Relaxed crystal structures

RbSnBr2F (Cm), relaxed in HSE06:
{"group": "Cm", "cell": {"a": 8.436, "b": 8.496, "c": 5.08, "beta": 104.71}, "sites": [["Rb", "2a", 0, 0, 0], ["Sn", "2a", 0.4179, 0, 0.6042], ["Br", "4b", 0.1804, 0.244, 0.5884], ["F", "2a", 0.343, 0, 0.1946]]}

SrBrF (P4/nmm), relaxed in HSE06:
{"group": "P4/nmm", "origin": 2, "cell": {"a": 4.225, "c": 7.457}, "sites": [["Sr", "2c", 0.25, 0.25, 0.1833], ["F", "2a", 0.75, 0.25, 0], ["Br", "2c", 0.25, 0.25, 0.6492]]}

CaBrF (P4/nmm), relaxed in HSE06:
{"group": "P4/nmm", "origin": 2, "cell": {"a": 3.862, "c": 8.897}, "sites": [["Ca", "2c", 0.25, 0.25, 0.1489], ["F", "2a", 0.75, 0.25, 0], ["Br", "2c", 0.25, 0.25, 0.6927]]}

SiBr2F2 (Fmm2), relaxed in HSE06:
{"group": "Fmm2", "cell": {"a": 13.482, "b": 9.333, "c": 5.676}, "sites": [["Si", "4a", 0, 0, 0], ["Br", "8d", 0.1343, 0, 0.2108], ["F", "8c", 0, 0.1351, 0.8348]]}

Sr3Br2F4 (I4/mmm), relaxed in HSE06:
{"group": "I4/mmm", "cell": {"a": 4.152, "c": 21.295}, "sites": [["Sr", "2a", 0, 0, 0], ["Sr", "4e", 0, 0, 0.3664], ["F", "8g", 0, 0.5, 0.0671], ["Br", "4e", 0, 0, 0.1944]]}

BeBrF (P212121), relaxed in HSE06:
{"group": "P2_12_12_1", "cell": {"a": 6.125, "b": 4.723, "c": 8.031}, "sites": [["Be", "4a", 0.0436, 0.2504, 0.8539], ["Br", "4a", 0.3734, 0.4099, 0.9242], ["F", "4a", 0.9307, 0.5015, 0.7689]]}

BeBrF (Cmc21), relaxed in HSE06:
{"group": "Cmc2_1", "cell": {"a": 3.503, "b": 15.692, "c": 4.864}, "sites": [["Be", "4a", 0, 0.0552, 0.94], ["F", "4a", 0, 0.0188, 0.233], ["Br", "4a", 0, 0.6385, 0.8755]]}

CsBe2Br2F3 (P-3m1), relaxed in HSE06:
{"group": "P-3m1", "cell": {"a": 5.083, "c": 9.523}, "sites": [["Cs", "1a", 0, 0, 0], ["Be", "2d", "1/3", "2/3", 0.4488], ["Br", "2d", "1/3", "2/3", 0.2158], ["F", "3f", 0.5, 0, 0.5]]}

KBe2Br2F3 (P321), relaxed in HSE06:
{"group": "P321", "cell": {"a": 4.926, "c": 8.813}, "sites": [["K", "1b", 0, 0, 0.5], ["Be", "2d", "1/3", "2/3", 0.0571], ["Br", "2d", "1/3", "2/3", 0.3084], ["F", "3e", 0.4339, 0, 0]]}

SrCaBr2F2 (Pmma), relaxed in HSE06:
{"group": "Pmma", "cell": {"a": 5.665, "b": 5.675, "c": 8.44}, "sites": [["Ca", "2e", 0.25, 0, 0.1486], ["Sr", "2f", 0.25, 0.5, 0.8277], ["F", "4g", 0, 0.24, 0], ["Br", "2e", 0.25, 0, 0.6739], ["Br", "2f", 0.25, 0.5, 0.323]]}

Ca3Br2F4 (I4/mmm), relaxed in HSE06:
{"group": "I4/mmm", "cell": {"a": 3.859, "c": 23.344}, "sites": [["Ca", "2a", 0, 0, 0], ["Ca", "4e", 0, 0, 0.3843], ["F", "8g", 0, 0.5, 0.0582], ["Br", "4e", 0, 0, 0.176]]}

Be4Br3F5 (P1), relaxed in HSE06:
{"group": "P1", "cell": {"a": 5.977, "b": 4.881, "c": 7.578, "alpha": 89.18, "beta": 85.55, "gamma": 91.38}, "sites": [["Be", "1a", 0.065, 0.25, 0.851], ["Be", "1a", 0.5206, 0.244, 0.1516], ["Be", "1a", 0.4163, 0.744, 0.3654], ["Be", "1a", 0.0055, 0.7477, 0.6304], ["Br", "1a", 0.416, 0.3733, 0.893], ["Br", "1a", 0.8943, 0.2465, 0.1202], ["Br", "1a", 0.674, 0.8851, 0.5462], ["F", "1a", 0.4554, 0.4558, 0.2937], ["F", "1a", 0.4268, 0.9605, 0.2136], ["F", "1a", 0.1869, 0.7488, 0.4747], ["F", "1a", 0.9813, 0.4639, 0.7225], ["F", "1a", 0.0604, -0.0336, 0.7673]]}

SiBrF3 (R3m), relaxed in HSE06:
{"group": "R3m", "cell": {"a": 9.078, "c": 6.728}, "sites": [["Si", "3a", 0, 0, 0], ["Br", "3a", 0, 0, 0.3201], ["F", "9b", 0.0929, 0.1858, 0.9161]]}
